Relaxed structures from a DFT study of P at the coincidence interface of Ir(111) with Ta-terminated WC-type TaN(0001)

They can include metastable forms and reference structures, such as a clean host or a free molecule. Learned potentials proposed many of the starting structures, and made any amorphous part.

A slab (Ir96N39PTa52), relaxed in r2SCAN with the first 42 atoms held:
188
Lattice="10.8748 0 0 -5.4374 9.4178 0 0 0 34.94" pbc="T T F"
N 0.794 2.904 13.614
N 3.691 3.576 13.62
N -1.304 5.081 13.62
N 1.628 5.771 13.597
N 4.528 6.481 13.614
N -0.437 7.926 13.614
N 2.497 8.654 13.62
N 2.89 0.687 13.651
N 5.841 1.395 13.658
N 8.748 2.189 13.658
N 6.608 4.309 13.658
N -3.405 7.219 13.651
N 5.399 9.405 13.651
Ta 4.644 0.145 15.103
Ta 7.623 0.894 15.105
Ta -0.446 1.777 15.103
Ta 2.394 2.377 15.102
Ta 5.282 3.017 15.105
Ta 8.292 3.983 15.105
Ta 0.354 4.648 15.075
Ta 3.237 5.228 15.075
Ta 6.123 5.971 15.103
Ta -1.693 6.804 15.102
Ta 1.293 7.435 15.075
Ta 4.184 8.131 15.102
Ta -3.809 8.91 15.086
Ir 1.628 5.771 17.238
Ir 1.616 1.017 17.322
Ir 0.355 3.316 17.318
Ir 3.124 3.526 17.295
Ir -1.064 5.597 17.295
Ir 4.391 5.895 17.318
Ir 0.139 8.101 17.318
Ir 5.751 8.137 17.322
Ir -2.483 8.158 17.322
Ir 2.824 8.189 17.295
Ir 9.727 0.962 17.374
Ir 4.289 1.16 17.374
Ir 7.18 5.771 17.374
Ir 6.96 1.103 17.509
Ir 8.442 3.304 17.509
Ir 5.795 3.487 17.509
P 6.642 4.321 4.735
Ta 4.538 0.196 6.512
Ta 7.491 0.924 6.509
Ta -0.45 1.669 6.515
Ta 2.461 2.375 6.513
Ta 5.363 3.079 6.475
Ta 8.363 3.829 6.474
Ta 0.398 4.557 6.506
Ta 3.283 5.29 6.503
Ta 6.216 6.055 6.474
Ta -1.707 6.751 6.507
Ta 1.21 7.461 6.501
Ta 4.13 8.211 6.51
Ta -3.819 8.921 6.516
N 6.646 4.321 7.935
N 2.88 0.694 7.979
N 5.809 1.408 7.976
N 8.746 2.141 7.977
N 0.796 2.871 7.975
N 3.709 3.592 7.973
N -1.288 5.052 7.971
N 1.638 5.768 7.962
N 4.545 6.506 7.971
N -3.389 7.231 7.976
N -0.471 7.937 7.967
N 2.463 8.679 7.967
N 5.392 9.399 7.979
Ta 3.304 5.287 9.35
Ta 6.226 6.013 9.349
Ta 4.556 0.213 9.364
Ta 7.483 0.944 9.36
Ta -0.462 1.669 9.367
Ta 2.467 2.386 9.364
Ta 5.392 3.11 9.35
Ta 8.32 3.84 9.35
Ta 0.374 4.563 9.355
Ta -1.721 6.734 9.356
Ta 1.211 7.462 9.352
Ta 4.138 8.189 9.361
Ta -3.811 8.909 9.368
N 2.886 0.695 10.803
N 5.815 1.423 10.8
N 8.737 2.155 10.8
N 0.793 2.873 10.794
N 3.723 3.59 10.79
N 6.643 4.319 10.79
N -1.308 5.047 10.789
N 1.63 5.771 10.779
N 4.557 6.495 10.789
N -3.396 7.216 10.799
N -0.463 7.942 10.79
N 2.469 8.674 10.79
N 5.393 9.397 10.803
Ta 4.566 0.209 12.233
Ta 7.493 0.945 12.236
Ta -0.462 1.678 12.233
Ta 2.467 2.384 12.228
Ta 5.391 3.104 12.232
Ta 8.312 3.846 12.232
Ta 0.37 4.569 12.213
Ta 3.298 5.282 12.212
Ta 6.218 6.007 12.228
Ta -1.724 6.737 12.226
Ta 1.217 7.461 12.213
Ta 4.142 8.189 12.227
Ta -3.81 8.909 12.236
Ir 0.256 0.257 19.609
Ir 2.977 0.299 19.609
Ir 8.369 0.262 19.647
Ir 1.656 2.651 19.619
Ir 4.362 2.688 19.647
Ir -2.409 4.945 19.648
Ir 0.295 4.965 19.613
Ir 2.992 5.02 19.614
Ir -3.785 7.34 19.609
Ir -1.088 7.307 19.619
Ir 1.597 7.329 19.614
Ir 4.316 7.356 19.619
Ir 5.65 0.263 19.651
Ir -1.049 2.59 19.651
Ir 7.066 2.631 19.712
Ir 5.721 5.043 19.651
Ir 0.289 1.833 21.84
Ir 2.995 1.85 21.842
Ir -1.069 4.182 21.846
Ir 1.645 4.199 21.836
Ir 4.355 4.228 21.846
Ir -2.448 6.549 21.842
Ir 0.261 6.543 21.836
Ir 2.983 6.569 21.836
Ir 5.71 6.578 21.839
Ir -3.808 8.91 21.831
Ir -1.111 8.901 21.84
Ir 1.603 8.902 21.846
Ir 4.342 8.912 21.843
Ir 5.696 1.848 21.861
Ir 8.432 1.835 21.861
Ir 7.074 4.211 21.861
Ir 1.631 1.061 24.075
Ir 4.345 1.056 24.072
Ir 7.065 1.058 24.069
Ir 9.792 1.062 24.072
Ir 0.275 3.416 24.067
Ir 2.99 3.416 24.066
Ir 5.705 3.42 24.069
Ir 8.43 3.416 24.068
Ir -1.09 5.769 24.066
Ir 1.629 5.771 24.057
Ir 4.345 5.776 24.068
Ir 7.063 5.776 24.071
Ir -2.451 8.124 24.076
Ir 0.267 8.121 24.067
Ir 2.987 8.127 24.066
Ir 5.707 8.128 24.075
Ir 0.272 0.277 26.282
Ir 2.989 0.275 26.281
Ir 5.707 0.275 26.278
Ir 8.427 0.277 26.277
Ir -1.087 2.632 26.278
Ir 1.633 2.632 26.279
Ir 4.348 2.631 26.276
Ir 7.067 2.632 26.276
Ir -2.449 4.987 26.276
Ir 0.272 4.985 26.276
Ir 2.989 4.988 26.276
Ir 5.706 4.988 26.278
Ir -3.809 7.341 26.282
Ir -1.09 7.337 26.279
Ir 1.628 7.339 26.276
Ir 4.346 7.343 26.279
Ir 5.708 1.846 28.449
Ir 8.427 1.847 28.448
Ir -1.088 4.2 28.448
Ir 1.633 4.201 28.448
Ir 4.35 4.202 28.448
Ir 7.068 4.202 28.448
Ir 0.27 6.554 28.448
Ir 2.989 6.557 28.448
Ir 1.629 8.911 28.448
Ir 0.272 1.848 28.451
Ir 2.992 1.845 28.452
Ir -2.45 6.554 28.451
Ir 5.706 6.556 28.451
Ir -3.808 8.91 28.453
Ir -1.088 8.908 28.451
Ir 4.349 8.913 28.452

A slab (Ir96N39PTa52), relaxed in r2SCAN with the first 42 atoms held:
188
Lattice="10.8748 0 0 -5.4374 9.4178 0 0 0 34.94" pbc="T T F"
N 0.794 2.904 13.614
N 3.691 3.576 13.62
N -1.304 5.081 13.62
N 1.628 5.771 13.597
N 4.528 6.481 13.614
N -0.437 7.926 13.614
N 2.497 8.654 13.62
N 2.89 0.687 13.651
N 5.841 1.395 13.658
N 8.748 2.189 13.658
N 6.608 4.309 13.658
N -3.405 7.219 13.651
N 5.399 9.405 13.651
Ta 4.644 0.145 15.103
Ta 7.623 0.894 15.105
Ta -0.446 1.777 15.103
Ta 2.394 2.377 15.102
Ta 5.282 3.017 15.105
Ta 8.292 3.983 15.105
Ta 0.354 4.648 15.075
Ta 3.237 5.228 15.075
Ta 6.123 5.971 15.103
Ta -1.693 6.804 15.102
Ta 1.293 7.435 15.075
Ta 4.184 8.131 15.102
Ta -3.809 8.91 15.086
Ir 1.628 5.771 17.238
Ir 1.616 1.017 17.322
Ir 0.355 3.316 17.318
Ir 3.124 3.526 17.295
Ir -1.064 5.597 17.295
Ir 4.391 5.895 17.318
Ir 0.139 8.101 17.318
Ir 5.751 8.137 17.322
Ir -2.483 8.158 17.322
Ir 2.824 8.189 17.295
Ir 9.727 0.962 17.374
Ir 4.289 1.16 17.374
Ir 7.18 5.771 17.374
Ir 6.96 1.103 17.509
Ir 8.442 3.304 17.509
Ir 5.795 3.487 17.509
P 1.624 5.772 4.73
Ta 4.547 0.241 6.512
Ta 7.474 0.953 6.516
Ta -0.481 1.645 6.512
Ta 2.472 2.37 6.507
Ta 5.406 3.117 6.516
Ta 8.315 3.825 6.516
Ta 0.343 4.528 6.469
Ta 3.345 5.278 6.468
Ta 6.254 6.007 6.512
Ta -1.738 6.74 6.507
Ta 1.196 7.505 6.468
Ta 4.151 8.202 6.507
Ta -3.81 8.909 6.508
N 1.628 5.77 7.926
N 2.88 0.707 7.971
N 5.81 1.428 7.98
N 8.735 2.145 7.98
N 0.789 2.856 7.971
N 3.728 3.586 7.973
N 6.651 4.32 7.98
N -1.313 5.044 7.973
N 4.571 6.5 7.971
N -3.383 7.218 7.97
N -0.476 7.954 7.971
N 2.47 8.681 7.973
N 5.387 9.387 7.97
Ta 0.371 4.562 9.34
Ta 3.303 5.286 9.34
Ta 1.21 7.463 9.34
Ta 4.557 0.217 9.364
Ta 7.484 0.941 9.368
Ta -0.464 1.665 9.364
Ta 2.463 2.39 9.356
Ta 5.393 3.114 9.368
Ta 8.32 3.838 9.368
Ta 6.229 6.011 9.364
Ta -1.717 6.737 9.356
Ta 4.138 8.184 9.356
Ta -3.809 8.91 9.363
N 2.884 0.697 10.8
N 5.814 1.421 10.804
N 8.739 2.152 10.804
N 0.791 2.874 10.789
N 3.719 3.592 10.79
N 6.643 4.319 10.804
N -1.304 5.049 10.79
N 1.628 5.771 10.768
N 4.555 6.494 10.789
N -3.394 7.219 10.8
N -0.462 7.943 10.789
N 2.469 8.671 10.79
N 5.394 9.395 10.8
Ta 4.565 0.209 12.233
Ta 7.494 0.943 12.238
Ta -0.461 1.677 12.233
Ta 2.465 2.385 12.226
Ta 5.39 3.104 12.238
Ta 8.313 3.846 12.238
Ta 0.371 4.57 12.209
Ta 3.297 5.282 12.209
Ta 6.218 6.008 12.233
Ta -1.723 6.738 12.226
Ta 1.217 7.46 12.208
Ta 4.142 8.188 12.226
Ta -3.809 8.91 12.234
Ir 0.258 0.259 19.609
Ir 2.979 0.301 19.609
Ir 8.372 0.264 19.648
Ir 1.659 2.653 19.619
Ir 4.364 2.69 19.647
Ir -2.406 4.947 19.648
Ir 0.298 4.967 19.613
Ir 2.995 5.022 19.614
Ir -3.782 7.342 19.609
Ir -1.085 7.309 19.62
Ir 1.6 7.331 19.614
Ir 4.32 7.358 19.619
Ir 5.653 0.265 19.651
Ir -1.046 2.593 19.65
Ir 7.069 2.633 19.712
Ir 5.724 5.045 19.65
Ir 0.293 1.837 21.839
Ir 2.999 1.854 21.842
Ir -1.065 4.185 21.845
Ir 1.649 4.203 21.836
Ir 4.359 4.231 21.845
Ir 0.266 6.547 21.836
Ir -2.443 6.553 21.842
Ir 2.987 6.573 21.836
Ir 5.714 6.582 21.839
Ir -3.804 8.913 21.831
Ir -1.106 8.904 21.84
Ir 1.607 8.906 21.846
Ir 4.346 8.916 21.843
Ir 8.436 1.839 21.861
Ir 5.7 1.851 21.861
Ir 7.079 4.215 21.861
Ir 1.637 1.065 24.075
Ir 4.35 1.06 24.072
Ir 7.071 1.063 24.069
Ir 9.798 1.066 24.072
Ir 0.281 3.42 24.067
Ir 2.996 3.421 24.066
Ir 5.711 3.424 24.069
Ir 8.436 3.421 24.068
Ir -1.084 5.774 24.066
Ir 1.635 5.775 24.057
Ir 4.351 5.78 24.068
Ir 7.069 5.781 24.071
Ir -2.445 8.129 24.076
Ir 0.273 8.126 24.068
Ir 2.993 8.132 24.066
Ir 5.713 8.132 24.075
Ir 0.279 0.283 26.282
Ir 2.996 0.28 26.282
Ir 5.714 0.28 26.278
Ir 8.434 0.283 26.277
Ir -1.08 2.637 26.278
Ir 1.64 2.637 26.279
Ir 4.355 2.636 26.276
Ir 7.074 2.637 26.276
Ir -2.442 4.992 26.276
Ir 0.279 4.99 26.276
Ir 2.995 4.993 26.276
Ir 5.713 4.993 26.278
Ir -3.802 7.347 26.282
Ir -1.083 7.343 26.279
Ir 1.635 7.345 26.276
Ir 4.353 7.348 26.279
Ir 5.715 1.852 28.449
Ir 8.435 1.853 28.448
Ir -1.081 4.205 28.448
Ir 1.64 4.206 28.448
Ir 4.358 4.207 28.448
Ir 7.075 4.207 28.448
Ir 0.277 6.559 28.448
Ir 2.996 6.563 28.448
Ir 1.636 8.916 28.448
Ir 0.28 1.854 28.451
Ir 2.999 1.851 28.452
Ir -2.443 6.56 28.451
Ir 5.714 6.562 28.451
Ir -3.8 8.916 28.454
Ir -1.081 8.914 28.451
Ir 4.356 8.918 28.452

A slab (Ir96N39PTa52, net moment 3.9 μB), relaxed in r2SCAN with the first 42 atoms held:
188
Lattice="10.8748 0 0 -5.4374 9.4178 0 0 0 34.94" pbc="T T F"
N 0.794 2.904 13.614
N 3.691 3.576 13.62
N -1.304 5.081 13.62
N 1.628 5.771 13.597
N 4.528 6.481 13.614
N -0.437 7.926 13.614
N 2.497 8.654 13.62
N 2.89 0.687 13.651
N 5.841 1.395 13.658
N 8.748 2.189 13.658
N 6.608 4.309 13.658
N -3.405 7.219 13.651
N 5.399 9.405 13.651
Ta 4.644 0.145 15.103
Ta 7.623 0.894 15.105
Ta -0.446 1.777 15.103
Ta 2.394 2.377 15.102
Ta 5.282 3.017 15.105
Ta 8.292 3.983 15.105
Ta 0.354 4.648 15.075
Ta 3.237 5.228 15.075
Ta 6.123 5.971 15.103
Ta -1.693 6.804 15.102
Ta 1.293 7.435 15.075
Ta 4.184 8.131 15.102
Ta -3.809 8.91 15.086
Ir 1.628 5.771 17.238
Ir 1.616 1.017 17.322
Ir 0.355 3.316 17.318
Ir 3.124 3.526 17.295
Ir -1.064 5.597 17.295
Ir 4.391 5.895 17.318
Ir 0.139 8.101 17.318
Ir 5.751 8.137 17.322
Ir -2.483 8.158 17.322
Ir 2.824 8.189 17.295
Ir 9.727 0.962 17.374
Ir 4.289 1.16 17.374
Ir 7.18 5.771 17.374
Ir 6.96 1.103 17.509
Ir 8.442 3.304 17.509
Ir 5.795 3.487 17.509
Ta 4.556 0.216 6.506
Ta 7.484 0.942 6.506
Ta -0.464 1.665 6.506
Ta 2.465 2.388 6.504
Ta 5.393 3.113 6.506
Ta 8.319 3.838 6.506
Ta 0.372 4.562 6.5
Ta 3.302 5.287 6.5
Ta 6.229 6.012 6.505
Ta -1.72 6.736 6.504
Ta 1.209 7.462 6.5
Ta 4.138 8.186 6.504
Ta -3.81 8.909 6.507
N 2.883 0.697 7.97
N 5.811 1.423 7.971
N 8.739 2.149 7.971
N 0.792 2.871 7.966
N 3.72 3.595 7.966
N 6.646 4.321 7.971
N -1.302 5.046 7.966
N 1.628 5.77 7.961
N 4.557 6.495 7.966
N -3.393 7.22 7.97
N -0.464 7.944 7.966
N 2.466 8.67 7.966
N 5.394 9.394 7.97
Ta 4.557 0.215 9.36
Ta 7.486 0.942 9.361
Ta -0.463 1.667 9.36
Ta 2.465 2.388 9.357
Ta 5.393 3.112 9.361
Ta 8.318 3.84 9.361
Ta 0.372 4.564 9.351
Ta 3.301 5.286 9.351
Ta 6.227 6.012 9.36
Ta -1.72 6.737 9.357
Ta 1.211 7.462 9.351
Ta 4.139 8.187 9.357
Ta -3.809 8.91 9.362
N 2.886 0.696 10.799
N 5.815 1.421 10.8
N 8.738 2.153 10.8
N 0.792 2.873 10.789
N 3.721 3.59 10.789
N 6.643 4.319 10.8
N -1.307 5.048 10.789
N 1.628 5.77 10.778
N 4.555 6.495 10.789
N -3.395 7.218 10.799
N -0.463 7.943 10.789
N 2.47 8.673 10.789
N 5.394 9.397 10.799
Ta 4.565 0.209 12.232
Ta 7.494 0.944 12.236
Ta -0.461 1.677 12.232
Ta 2.466 2.384 12.226
Ta 5.391 3.104 12.236
Ta 8.312 3.846 12.236
Ta 0.37 4.569 12.212
Ta 3.297 5.282 12.212
Ta 6.218 6.008 12.232
Ta -1.723 6.738 12.226
Ta 1.217 7.461 12.212
Ta 4.142 8.189 12.226
Ta -3.809 8.91 12.234
Ir 0.257 0.257 19.609
Ir 2.977 0.299 19.608
Ir 1.657 2.652 19.617
Ir 4.363 2.688 19.647
Ir -2.408 4.945 19.647
Ir 0.296 4.965 19.612
Ir 2.992 5.021 19.612
Ir -3.784 7.34 19.607
Ir -1.087 7.307 19.619
Ir 1.596 7.33 19.614
Ir 4.317 7.356 19.619
Ir 5.651 0.264 19.653
Ir 8.369 0.262 19.651
Ir -1.05 2.591 19.651
Ir 7.068 2.633 19.715
Ir 5.722 5.042 19.65
Ir 0.291 1.833 21.838
Ir 2.994 1.852 21.841
Ir -1.067 4.184 21.845
Ir 1.645 4.2 21.834
Ir 4.354 4.231 21.845
Ir 0.261 6.543 21.834
Ir -2.448 6.551 21.842
Ir 2.984 6.569 21.834
Ir 5.712 6.58 21.839
Ir -3.808 8.909 21.831
Ir -1.112 8.9 21.837
Ir 4.346 8.911 21.84
Ir 8.435 1.837 21.865
Ir 5.694 1.851 21.865
Ir 7.074 4.216 21.859
Ir 1.603 8.9 21.85
Ir 1.632 1.06 24.075
Ir 4.348 1.058 24.067
Ir 7.066 1.059 24.079
Ir 9.79 1.063 24.067
Ir 0.274 3.415 24.066
Ir 2.992 3.415 24.065
Ir 5.705 3.418 24.065
Ir 8.431 3.413 24.064
Ir -1.091 5.77 24.066
Ir 1.629 5.773 24.056
Ir 4.346 5.777 24.068
Ir 7.064 5.773 24.073
Ir -2.447 8.126 24.077
Ir 0.27 8.123 24.063
Ir 2.985 8.129 24.061
Ir 5.704 8.13 24.077
Ir 0.278 0.266 26.284
Ir 2.986 0.263 26.284
Ir 5.7 0.271 26.274
Ir 8.434 0.274 26.272
Ir -1.084 2.633 26.278
Ir 1.633 2.628 26.27
Ir 4.346 2.632 26.277
Ir 7.067 2.641 26.272
Ir -2.457 4.997 26.278
Ir 0.269 4.988 26.267
Ir 2.992 4.99 26.267
Ir 5.716 4.998 26.28
Ir -3.808 7.342 26.276
Ir -1.102 7.341 26.281
Ir 1.63 7.338 26.276
Ir 4.359 7.345 26.281
Ir 5.709 1.846 28.442
Ir 8.427 1.848 28.443
Ir 0.271 1.857 28.448
Ir 2.994 1.855 28.449
Ir -1.079 4.197 28.444
Ir 1.634 4.202 28.441
Ir 4.346 4.197 28.445
Ir 7.068 4.167 28.441
Ir 0.278 6.55 28.444
Ir 2.983 6.557 28.445
Ir -1.057 8.925 28.444
Ir 1.63 8.912 28.442
Ir 4.318 8.933 28.445
Ir -2.394 6.522 28.538
Ir 5.653 6.526 28.537
Ir -3.807 8.974 28.54
P -3.807 7.341 30.146

A slab (Ir95N39PTa52), relaxed in r2SCAN with the first 42 atoms held:
187
Lattice="10.8748 0 0 -5.4374 9.4178 0 0 0 34.94" pbc="T T F"
N 0.794 2.904 13.614
N 3.691 3.576 13.62
N -1.304 5.081 13.62
N 1.628 5.771 13.597
N 4.528 6.481 13.614
N -0.437 7.926 13.614
N 2.497 8.654 13.62
N 2.89 0.687 13.651
N 5.841 1.395 13.658
N 8.748 2.189 13.658
N 6.608 4.309 13.658
N -3.405 7.219 13.651
N 5.399 9.405 13.651
Ta 4.644 0.145 15.103
Ta 7.623 0.894 15.105
Ta -0.446 1.777 15.103
Ta 2.394 2.377 15.102
Ta 5.282 3.017 15.105
Ta 8.292 3.983 15.105
Ta 0.354 4.648 15.075
Ta 3.237 5.228 15.075
Ta 6.123 5.971 15.103
Ta -1.693 6.804 15.102
Ta 1.293 7.435 15.075
Ta 4.184 8.131 15.102
Ta -3.809 8.91 15.086
Ir 1.628 5.771 17.238
Ir 1.616 1.017 17.322
Ir 0.355 3.316 17.318
Ir 3.124 3.526 17.295
Ir -1.064 5.597 17.295
Ir 4.391 5.895 17.318
Ir 0.139 8.101 17.318
Ir 5.751 8.137 17.322
Ir -2.483 8.158 17.322
Ir 2.824 8.189 17.295
Ir 9.727 0.962 17.374
Ir 4.289 1.16 17.374
Ir 7.18 5.771 17.374
Ir 6.96 1.103 17.509
Ir 8.442 3.304 17.509
Ir 5.795 3.487 17.509
P 5.81 1.417 4.735
Ta 4.525 0.182 6.475
Ta 7.528 0.933 6.475
Ta -0.437 1.66 6.512
Ta 2.446 2.39 6.507
Ta 5.379 3.156 6.474
Ta 8.332 3.852 6.51
Ta 0.373 4.562 6.501
Ta 3.294 5.312 6.506
Ta 6.219 6.022 6.515
Ta -1.737 6.716 6.51
Ta 1.217 7.444 6.502
Ta 4.152 8.19 6.513
Ta -3.814 8.896 6.517
N 5.812 1.423 7.935
N 2.872 0.695 7.977
N 8.754 2.155 7.975
N 0.801 2.87 7.967
N 3.709 3.604 7.971
N 6.65 4.332 7.977
N -1.309 5.039 7.967
N 1.625 5.78 7.962
N 4.555 6.5 7.975
N -3.396 7.216 7.979
N -0.467 7.929 7.971
N 2.474 8.662 7.973
N 5.399 9.393 7.979
Ta 4.557 0.213 9.35
Ta 1.209 7.464 9.35
Ta 7.487 0.942 9.35
Ta -0.46 1.666 9.364
Ta 2.468 2.388 9.356
Ta 5.392 3.113 9.35
Ta 8.317 3.837 9.36
Ta 0.372 4.564 9.352
Ta 3.301 5.288 9.355
Ta 6.225 6.011 9.367
Ta -1.722 6.735 9.361
Ta 4.139 8.189 9.364
Ta -3.808 8.908 9.369
N 2.888 0.696 10.8
N 5.815 1.421 10.79
N 8.738 2.152 10.799
N 0.793 2.873 10.79
N 3.722 3.59 10.789
N 6.642 4.316 10.8
N -1.307 5.047 10.79
N 1.627 5.771 10.779
N 4.554 6.495 10.794
N -3.395 7.217 10.803
N -0.464 7.945 10.789
N 2.468 8.675 10.79
N 5.394 9.397 10.803
Ta 4.566 0.209 12.228
Ta 7.493 0.944 12.232
Ta -0.461 1.677 12.232
Ta 2.467 2.384 12.226
Ta 5.391 3.103 12.232
Ta 8.312 3.845 12.236
Ta 0.37 4.569 12.213
Ta 3.297 5.282 12.213
Ta 6.218 6.007 12.233
Ta -1.723 6.738 12.227
Ta 1.216 7.461 12.212
Ta 4.142 8.19 12.228
Ta -3.809 8.91 12.236
Ir 0.255 0.256 19.61
Ir 2.978 0.298 19.61
Ir 8.368 0.262 19.646
Ir -1.049 2.59 19.647
Ir 1.657 2.651 19.616
Ir 4.361 2.689 19.643
Ir -2.41 4.944 19.649
Ir 0.296 4.963 19.61
Ir 2.992 5.02 19.611
Ir -3.786 7.34 19.623
Ir -1.088 7.307 19.62
Ir 1.596 7.327 19.61
Ir 4.315 7.357 19.62
Ir 5.651 0.263 19.65
Ir 7.065 2.631 19.711
Ir 5.722 5.042 19.652
Ir 0.288 1.835 21.835
Ir 2.994 1.853 21.838
Ir -1.067 4.18 21.842
Ir 1.644 4.199 21.839
Ir 4.351 4.227 21.842
Ir 0.262 6.54 21.832
Ir 2.98 6.568 21.831
Ir 5.705 6.575 21.849
Ir -3.809 8.916 21.841
Ir -1.112 8.899 21.838
Ir 1.601 8.902 21.843
Ir 4.34 8.912 21.84
Ir 5.695 1.848 21.858
Ir 8.431 1.835 21.858
Ir 7.074 4.211 21.858
Ir -2.443 6.546 21.853
Ir 1.631 1.059 24.069
Ir 4.342 1.058 24.069
Ir 7.065 1.057 24.066
Ir 9.794 1.065 24.068
Ir 0.28 3.418 24.069
Ir 2.984 3.419 24.067
Ir 5.7 3.419 24.066
Ir 8.434 3.416 24.065
Ir -1.091 5.769 24.061
Ir 1.628 5.765 24.058
Ir 4.346 5.776 24.061
Ir 7.063 5.769 24.077
Ir -2.446 8.127 24.082
Ir 0.268 8.117 24.064
Ir 2.985 8.123 24.062
Ir 5.701 8.13 24.082
Ir 0.277 0.281 26.267
Ir 2.981 0.278 26.266
Ir 5.708 0.276 26.269
Ir 8.425 0.276 26.266
Ir -1.064 2.645 26.282
Ir 4.325 2.643 26.28
Ir 7.066 2.629 26.267
Ir 1.631 2.665 26.328
Ir -2.444 4.99 26.261
Ir 0.301 4.967 26.328
Ir 2.959 4.97 26.325
Ir 5.699 4.991 26.263
Ir -3.81 7.34 26.273
Ir -1.091 7.329 26.264
Ir 1.628 7.311 26.279
Ir 4.346 7.335 26.265
Ir 0.246 1.807 28.424
Ir 3.017 1.801 28.425
Ir 5.704 1.847 28.445
Ir 8.432 1.85 28.444
Ir -1.14 4.198 28.421
Ir 4.397 4.198 28.421
Ir 7.066 4.201 28.442
Ir 5.696 6.55 28.441
Ir -2.443 6.55 28.44
Ir 0.244 6.598 28.421
Ir 3.011 6.6 28.421
Ir -3.809 8.92 28.443
Ir -1.09 8.909 28.444
Ir 1.626 8.904 28.444
Ir 4.347 8.913 28.446
